Relaxed structures: Fm-3m Pt(111) on C2/m Nb6C5(11-1)

10 cells of Pt(111) on 2 of Nb6C5(11-1), with [01-1] along [1-10]; the film is strained by +1.4% and −2.9% in the plane and +1.1% along its normal. The learned potential PET-MAD placed the film on the substrate, for up to three pairs of terminations. DFT then relaxed up to 6 Å on each side of the interface, with the rest of the substrate held and the rest of the film rigid, and the same atoms of each slab alone.

The interface (C30Nb36Pt60), relaxed in r2SCAN+rVV10:
126
Lattice="5.4718 0 0 1.8319 12.0708 0 0 0 38.4" pbc="T T F"
C 4.823 4.699 6.81
C 3.003 10.735 6.81
Nb 1.939 0.471 7.514
Nb 5.591 6.507 7.514
Nb 1.002 3.648 7.558
Nb 4.654 9.684 7.558
C 2.785 2.436 7.96
C 1.862 5.487 8.04
C 6.437 8.472 7.96
C 5.514 11.523 8.04
Nb 3.74 4.37 8.492
Nb 1.92 10.405 8.492
Nb 4.485 1.337 8.844
Nb 2.665 7.373 8.844
C 0.954 0.258 9.377
C 5.496 3.286 9.372
C 4.605 6.293 9.377
C 3.676 9.322 9.372
Nb 1.797 2.129 10.062
Nb 0.848 5.211 10.129
Nb 5.448 8.165 10.062
Nb 4.5 11.246 10.129
C 3.677 1.092 10.738
C 1.857 7.127 10.738
Nb 4.676 3.001 11.422
Nb 2.857 9.037 11.422
Nb 0.063 0.046 11.473
Nb 3.715 6.082 11.473
C 0.923 1.913 12.098
C 5.504 4.936 12.108
C 4.574 7.948 12.098
C 3.684 10.971 12.108
Nb 2.798 0.834 12.662
Nb 6.45 6.869 12.662
Nb 1.788 3.818 12.886
Nb 5.44 9.853 12.886
C 3.675 2.738 13.444
C 2.742 5.749 13.443
C 1.854 8.778 13.443
C 6.392 11.781 13.437
Nb 4.519 4.595 14.049
Nb 5.39 1.628 14.097
Nb 3.565 7.679 14.112
Nb 2.71 10.638 14.072
C 0.911 3.565 14.786
C 4.556 9.592 14.802
Nb 5.577 11.514 15.449
Nb 2.783 2.483 15.466
Nb 1.935 5.474 15.466
Nb 6.435 8.54 15.463
C 4.56 1.343 16.143
C 3.618 4.369 16.132
C 1.811 10.408 16.128
C 2.74 7.39 16.166
Nb 5.506 3.241 16.664
Nb 3.701 9.311 16.746
Nb 0.876 0.251 16.928
Nb 4.505 6.301 16.965
C 0.909 5.197 17.501
C 5.42 8.212 17.511
C 1.769 2.156 17.572
C 4.529 11.225 17.575
Nb 3.553 1.039 18.017
Nb 1.693 7.147 18.042
Nb 6.315 10.116 18.039
Nb 2.613 4.053 18.08
Pt 5.281 4.357 19.097
Pt 3.767 6.634 19.697
Pt 1.57 2.049 19.825
Pt 2.693 9.102 19.768
Pt 4.497 11.269 19.821
Pt 1.832 11.755 19.801
Pt 5.427 8.665 20.037
Pt 4.342 2.082 20.206
Pt 1.088 6.279 20.434
Pt 2.973 4.308 20.574
Pt 1.485 0.331 22.177
Pt 1.86 10.021 22.236
Pt 4.221 0.301 22.293
Pt 3.193 7.621 22.285
Pt 4.576 10.009 22.271
Pt 5.772 2.782 22.417
Pt 4.593 5.267 22.482
Pt 5.927 7.676 22.548
Pt 2.983 2.657 22.564
Pt 1.809 5.172 22.715
Pt 3.35 10.893 24.627
Pt 6.099 10.866 24.649
Pt 2.961 1.13 24.734
Pt 0.22 1.163 24.665
Pt 4.449 3.613 24.722
Pt 1.949 8.522 24.698
Pt 4.651 8.542 24.724
Pt 1.705 3.564 24.809
Pt 3.231 6.114 24.776
Pt 5.937 6.09 24.809
Pt 1.681 2.055 27.003
Pt 4.417 2.055 27.003
Pt 3.141 4.469 27.003
Pt 5.877 4.469 27.003
Pt 1.866 6.883 27.003
Pt 4.602 6.883 27.003
Pt 3.327 9.297 27.003
Pt 6.063 9.297 27.003
Pt 2.052 11.711 27.003
Pt 4.788 11.711 27.003
Pt 1.613 0.449 29.276
Pt 4.349 0.449 29.276
Pt 3.074 2.864 29.276
Pt 5.81 2.864 29.276
Pt 1.799 5.278 29.276
Pt 4.535 5.278 29.276
Pt 3.26 7.692 29.276
Pt 5.995 7.692 29.276
Pt 1.984 10.106 29.276
Pt 4.72 10.106 29.276
Pt 0.272 1.26 31.59
Pt 3.008 1.26 31.59
Pt 1.733 3.675 31.59
Pt 4.469 3.675 31.59
Pt 3.194 6.089 31.59
Pt 5.93 6.089 31.59
Pt 1.919 8.503 31.59
Pt 4.654 8.503 31.59
Pt 3.379 10.917 31.59
Pt 6.115 10.917 31.59

The strained slab of Fm-3m Pt(111) alone (Pt60), relaxed in r2SCAN+rVV10:
60
Lattice="5.4718 0 0 1.8319 12.0708 0 0 0 25.6" pbc="T T F"
Pt 1.713 1.911 7.102
Pt 4.449 1.911 7.102
Pt 3.174 4.325 7.102
Pt 5.91 4.325 7.102
Pt 1.899 6.739 7.102
Pt 4.635 6.739 7.102
Pt 3.36 9.153 7.102
Pt 6.096 9.153 7.102
Pt 2.084 11.567 7.102
Pt 4.82 11.567 7.102
Pt 1.611 0.336 9.404
Pt 4.347 0.336 9.404
Pt 3.071 2.75 9.404
Pt 5.807 2.75 9.404
Pt 1.797 5.164 9.404
Pt 4.533 5.164 9.404
Pt 3.258 7.579 9.404
Pt 5.994 7.579 9.404
Pt 1.983 9.993 9.404
Pt 4.719 9.993 9.404
Pt 0.253 1.176 11.672
Pt 2.989 1.176 11.672
Pt 1.714 3.59 11.672
Pt 4.449 3.59 11.672
Pt 3.175 6.004 11.672
Pt 5.91 6.004 11.672
Pt 1.9 8.419 11.672
Pt 4.636 8.419 11.672
Pt 3.361 10.833 11.672
Pt 6.096 10.833 11.672
Pt 1.645 1.998 13.934
Pt 4.38 1.998 13.934
Pt 3.105 4.412 13.934
Pt 5.841 4.412 13.934
Pt 1.83 6.826 13.934
Pt 4.566 6.826 13.934
Pt 3.291 9.24 13.934
Pt 6.027 9.24 13.934
Pt 2.016 11.655 13.934
Pt 4.752 11.655 13.934
Pt 1.577 0.393 16.207
Pt 4.313 0.393 16.207
Pt 3.038 2.807 16.207
Pt 5.774 2.807 16.207
Pt 1.762 5.221 16.207
Pt 4.498 5.221 16.207
Pt 3.223 7.635 16.207
Pt 5.959 7.635 16.207
Pt 1.948 10.049 16.207
Pt 4.684 10.049 16.207
Pt 0.236 1.204 18.521
Pt 2.972 1.204 18.521
Pt 1.697 3.618 18.521
Pt 4.433 3.618 18.521
Pt 3.157 6.032 18.521
Pt 5.893 6.032 18.521
Pt 1.882 8.446 18.521
Pt 4.618 8.446 18.521
Pt 3.343 10.86 18.521
Pt 6.079 10.86 18.521

The interface (C30Nb36Pt60), relaxed in r2SCAN+rVV10:
126
Lattice="5.4718 0 0 1.8319 12.0708 0 0 0 38.4" pbc="T T F"
Nb 1.924 0.559 7.049
Nb 5.576 6.594 7.049
Nb 1.013 3.585 7.095
Nb 4.665 9.621 7.095
C 2.772 2.477 7.47
C 1.87 5.474 7.462
C 6.424 8.512 7.47
C 5.522 11.509 7.462
Nb 3.63 4.371 8.227
Nb 1.81 10.406 8.227
Nb 4.483 1.333 8.306
Nb 2.663 7.369 8.306
C 0.929 0.258 8.869
C 5.46 3.283 8.869
C 4.58 6.293 8.869
C 3.641 9.319 8.869
Nb 1.791 2.151 9.57
Nb 0.839 5.2 9.583
Nb 5.442 8.187 9.57
Nb 4.491 11.236 9.583
C 3.657 1.085 10.215
C 1.837 7.121 10.215
Nb 0.047 0.023 10.926
Nb 4.643 3.012 10.888
Nb 3.699 6.059 10.926
Nb 2.823 9.047 10.888
C 0.9 1.902 11.578
C 5.484 4.931 11.59
C 4.551 7.938 11.578
C 3.664 10.967 11.59
Nb 2.798 0.834 12.136
Nb 6.45 6.869 12.136
Nb 1.788 3.818 12.36
Nb 5.44 9.853 12.36
C 3.655 2.74 12.933
C 2.738 5.748 12.89
C 1.844 8.772 12.92
C 6.393 11.782 12.899
Nb 4.505 4.597 13.521
Nb 2.682 10.628 13.532
Nb 5.352 1.636 13.578
Nb 3.54 7.67 13.579
C 0.899 3.552 14.267
C 4.544 9.583 14.279
Nb 1.939 5.461 14.929
Nb 5.579 11.489 14.918
Nb 2.77 2.518 14.972
Nb 6.459 8.549 14.978
C 4.512 1.353 15.633
C 3.607 4.377 15.645
C 2.721 7.391 15.661
C 1.794 10.402 15.662
Nb 5.486 3.349 16.154
Nb 3.715 9.332 16.183
Nb 4.489 6.287 16.429
Nb 0.778 0.235 16.479
C 0.921 5.222 16.91
C 5.447 8.217 16.939
C 4.528 11.218 16.913
C 1.738 2.176 16.959
Nb 3.469 1.007 17.518
Nb 2.586 4.076 17.647
Nb 1.695 7.04 17.576
Nb 6.19 10.107 17.618
C 3.678 5.948 18.31
C 5.482 0.17 18.451
Pt 0.344 2.269 18.666
Pt 4.398 4.573 19.725
Pt 1.932 9.322 19.775
Pt 3.316 11.863 19.765
Pt 3.073 2.218 19.851
Pt 3.192 7.003 19.942
Pt 4.635 9.378 19.868
Pt 6.026 11.759 19.897
Pt 1.592 4.496 20.034
Pt 5.929 6.972 20.011
Pt 0.12 0.593 22.144
Pt 2.845 0.562 22.132
Pt 4.327 2.977 22.122
Pt 1.554 2.922 22.178
Pt 3.009 5.366 22.246
Pt 1.781 7.824 22.249
Pt 4.501 7.824 22.246
Pt 5.977 10.231 22.19
Pt 3.229 10.253 22.152
Pt 5.726 5.359 22.25
Pt 4.216 1.399 24.445
Pt 1.481 1.399 24.467
Pt 2.926 3.801 24.49
Pt 5.653 3.791 24.481
Pt 1.648 6.227 24.515
Pt 4.385 6.234 24.507
Pt 3.127 8.668 24.482
Pt 5.863 8.663 24.506
Pt 1.857 11.068 24.475
Pt 4.593 11.079 24.476
Pt 2.875 2.236 26.756
Pt 5.61 2.236 26.756
Pt 1.599 4.65 26.756
Pt 4.335 4.65 26.756
Pt 3.06 7.064 26.756
Pt 5.796 7.064 26.756
Pt 1.785 9.479 26.756
Pt 4.521 9.479 26.756
Pt 3.246 11.893 26.756
Pt 5.982 11.893 26.756
Pt 2.807 0.631 29.029
Pt 5.543 0.631 29.029
Pt 1.532 3.045 29.029
Pt 4.268 3.045 29.029
Pt 2.993 5.459 29.029
Pt 5.729 5.459 29.029
Pt 1.718 7.874 29.029
Pt 4.453 7.874 29.029
Pt 3.178 10.288 29.029
Pt 5.914 10.288 29.029
Pt 1.466 1.442 31.343
Pt 4.202 1.442 31.343
Pt 2.927 3.856 31.343
Pt 5.663 3.856 31.343
Pt 1.652 6.27 31.343
Pt 4.388 6.27 31.343
Pt 3.112 8.684 31.343
Pt 5.848 8.684 31.343
Pt 1.837 11.099 31.343
Pt 4.573 11.099 31.343
